Relaxed crystal structures

CsCdAuS2 (Cccm), relaxed in r2SCAN+rVV10:
{"group": "Cccm", "cell": {"a": 13.961, "b": 6.105, "c": 6.504}, "sites": [["Cs", "4f", 0.25, 0.75, 0], ["Cd", "4a", 0, 0, 0.25], ["Au", "4d", 0, 0.5, 0], ["S", "8l", 0.1096, 0.215, 0]]}

CsCdF3 (Pm-3m), relaxed in PBE:
{"group": "Pm-3m", "cell": {"a": 4.554}, "sites": [["Cs", "1b", 0.5, 0.5, 0.5], ["Cd", "1a", 0, 0, 0], ["F", "3d", 0.5, 0, 0]]}

CsKCd2F6 (R32), relaxed in r2SCAN+rVV10:
{"group": "R32", "cell": {"a": 6.222, "c": 15.178}, "sites": [["Cs", "3a", 0, 0, 0], ["K", "3b", 0, 0, 0.5], ["Cd", "6c", 0, 0, 0.249], ["F", "9d", 0.4816, 0, 0], ["F", "9e", 0.559, 0, 0.5]]}

CsKCd2F6 (Pmc21), relaxed in r2SCAN+rVV10:
{"group": "Pmc2_1", "cell": {"a": 8.755, "b": 6.24, "c": 6.205}, "sites": [["K", "2a", 0, 0.7564, 0.035], ["Cs", "2b", 0.5, 0.753, 1.0169], ["Cd", "4c", 0.2451, 0.2512, 0.0221], ["F", "2a", 0, 0.8101, 0.5095], ["F", "2b", 0.5, 0.7269, 0.5196], ["F", "4c", 0.2149, 0.4885, 0.2832], ["F", "4c", 0.2578, 0.01, 0.7613]]}

CsAgCd2F6 (Pmc21), relaxed in r2SCAN+rVV10:
{"group": "Pmc2_1", "cell": {"a": 8.654, "b": 6.087, "c": 6.118}, "sites": [["Ag", "2a", 0, 0.7556, 0.035], ["Cs", "2b", 0.5, 0.7566, 0.966], ["Cd", "4c", 0.2373, 0.2528, -0.0062], ["F", "2a", 0, 0.8578, 0.4387], ["F", "2b", 0.5, 0.7194, 0.4799], ["F", "4c", 0.1881, 0.4511, 0.2922], ["F", "4c", 0.2632, 0.0363, 0.7052]]}

CsCuCdS2 (Cmme), relaxed in r2SCAN+rVV10:
{"group": "Cmme", "cell": {"a": 6.434, "b": 14.147, "c": 5.776}, "sites": [["Cs", "4g", 0, 0.25, 0.7408], ["Cd", "4a", 0.25, 0, 0], ["Cu", "4d", 0, 0, 0.5], ["S", "8m", 0, 0.1058, 0.2352]]}

CsCdAuTe2 (Cmme), relaxed in r2SCAN+rVV10:
{"group": "Cmme", "cell": {"a": 6.882, "b": 14.982, "c": 6.923}, "sites": [["Cs", "4g", 0, 0.25, 0.7277], ["Cd", "4a", 0.25, 0, 0], ["Au", "4d", 0, 0, 0.5], ["Te", "8m", 0, 0.1146, 0.2211]]}

CsCuCdTe2 (Cmme), relaxed in r2SCAN+rVV10:
{"group": "Cmme", "cell": {"a": 6.802, "b": 15.297, "c": 6.598}, "sites": [["Cs", "4g", 0, 0.25, 0.7434], ["Cd", "4a", 0.25, 0, 0], ["Cu", "4d", 0, 0, 0.5], ["Te", "8m", 0, 0.1115, 0.2379]]}

CsCdAuO2 (Cmme), relaxed in r2SCAN+rVV10:
{"group": "Cmme", "cell": {"a": 6.307, "b": 12.972, "c": 5.059}, "sites": [["Cs", "4g", 0, 0.25, 0.7438], ["Cd", "4a", 0.25, 0, 0], ["Au", "4d", 0, 0, 0.5], ["O", "8m", 0, 0.1002, 0.1889]]}

CsAgCdO2 (P2/c), relaxed in r2SCAN+rVV10:
{"group": "P2/c", "cell": {"a": 6.644, "b": 5.151, "c": 6.261, "beta": 104.58}, "sites": [["Cs", "2f", 0.5, 0.743, 0.25], ["Cd", "2e", 0, 0.0182, 0.25], ["Ag", "2c", 0, 0.5, 0], ["O", "4g", 0.1991, 0.1849, 0.0452]]}

Cs2CdO2 (Pbcn), relaxed in r2SCAN+rVV10:
{"group": "Pbcn", "cell": {"a": 11.095, "b": 6.609, "c": 6.359}, "sites": [["Cs", "8d", 0.3438, 0.1245, 0.9074], ["Cd", "4c", 0, -0.0357, 0.25], ["O", "8d", 0.0929, 0.176, 1.0157]]}
